Relaxed structures from a DFT study of BH2OH adsorbed on W(110)

They can include metastable forms and reference structures, such as a clean host or a free molecule. Learned potentials proposed many of the starting structures, and made any amorphous part.

A slab (BH3OW64), relaxed in rev-vdW-DF2 with the first 32 atoms held:
69
Lattice="10.9878 0 0 -3.6626 10.3594 0 0 0 22.5" pbc="T T F"
W 0 0 6
W 2.747 0 6
W 5.494 0 6
W 8.241 0 6
W -0.916 2.59 6
W 1.831 2.59 6
W 4.578 2.59 6
W 7.325 2.59 6
W -1.831 5.18 6
W 0.916 5.18 6
W 3.663 5.18 6
W 6.41 5.18 6
W -2.747 7.769 6
W 0 7.769 6
W 2.747 7.769 6
W 5.494 7.769 6
W 0.916 1.295 8.243
W 3.663 1.295 8.243
W 6.41 1.295 8.243
W 9.156 1.295 8.243
W 0 3.885 8.243
W 2.747 3.885 8.243
W 5.494 3.885 8.243
W 8.241 3.885 8.243
W -0.916 6.475 8.243
W 1.831 6.475 8.243
W 4.578 6.475 8.243
W 7.325 6.475 8.243
W -1.831 9.064 8.243
W 0.916 9.064 8.243
W 3.663 9.064 8.243
W 6.41 9.064 8.243
W 2.738 0.006 10.492
W 5.49 0.005 10.493
W 8.24 0.001 10.485
W -0.909 2.584 10.489
W 1.84 2.587 10.493
W 4.59 2.597 10.473
W 7.329 2.588 10.489
W -1.829 5.177 10.489
W 0.914 5.18 10.485
W 3.661 5.181 10.492
W 6.41 5.18 10.495
W -0.006 7.771 10.493
W 2.747 7.769 10.489
W 5.493 7.771 10.492
W 8.239 7.755 10.472
W -3.657 10.35 10.492
W 2.746 3.895 12.647
W 0.964 9.029 12.645
W 6.399 9.06 12.644
W 0.867 1.329 12.706
W 3.677 1.278 12.703
W 6.414 1.287 12.659
W 9.133 1.295 12.651
W -0.003 3.908 12.652
W 5.492 3.876 12.653
W 8.242 3.885 12.656
W -0.908 6.474 12.659
W 1.838 6.469 12.666
W 4.581 6.468 12.662
W 7.333 6.477 12.651
W -1.812 9.066 12.703
W 3.669 9.057 12.664
B 2.245 0.349 14.331
H 3.41 0.845 14.618
H -1.518 9.444 14.611
O 1.146 1.087 14.963
H 1.426 1.962 15.299

A slab (BH3OW64), relaxed in rev-vdW-DF2 with the first 32 atoms held:
69
Lattice="10.9878 0 0 -3.6626 10.3594 0 0 0 22.5" pbc="T T F"
W 0 0 6
W 2.747 0 6
W 5.494 0 6
W 8.241 0 6
W -0.916 2.59 6
W 1.831 2.59 6
W 4.578 2.59 6
W 7.325 2.59 6
W -1.831 5.18 6
W 0.916 5.18 6
W 3.663 5.18 6
W 6.41 5.18 6
W -2.747 7.769 6
W 0 7.769 6
W 2.747 7.769 6
W 5.494 7.769 6
W 0.916 1.295 8.243
W 3.663 1.295 8.243
W 6.41 1.295 8.243
W 9.156 1.295 8.243
W 0 3.885 8.243
W 2.747 3.885 8.243
W 5.494 3.885 8.243
W 8.241 3.885 8.243
W -0.916 6.475 8.243
W 1.831 6.475 8.243
W 4.578 6.475 8.243
W 7.325 6.475 8.243
W -1.831 9.064 8.243
W 0.916 9.064 8.243
W 3.663 9.064 8.243
W 6.41 9.064 8.243
W 5.494 0.015 10.473
W 10.986 0.001 10.485
W -0.915 2.59 10.491
W 1.834 2.589 10.484
W 4.575 2.592 10.489
W 7.325 2.591 10.496
W 0.905 5.183 10.494
W 3.658 5.181 10.487
W 6.408 5.181 10.489
W 9.148 5.177 10.483
W -2.74 7.763 10.493
W 0.003 7.764 10.496
W 2.743 7.781 10.491
W 5.495 7.768 10.482
W -0.909 10.357 10.494
W 4.578 10.357 10.494
W -0.003 3.87 12.638
W -1.871 9.098 12.641
W 3.678 9.071 12.638
W 0.911 1.298 12.66
W 3.655 1.302 12.662
W 6.406 1.294 12.652
W 9.153 1.299 12.663
W 2.752 3.868 12.664
W 5.492 3.883 12.657
W 8.236 3.883 12.657
W 1.898 6.433 12.69
W -0.936 6.488 12.726
W 4.59 6.475 12.66
W 7.308 6.474 12.651
W 0.885 9.067 12.71
W 6.41 9.065 12.66
B 0.616 7.428 14.319
H 1.661 6.709 14.605
H 0.808 8.675 14.628
O -0.595 6.861 14.924
H -0.437 6.018 15.392
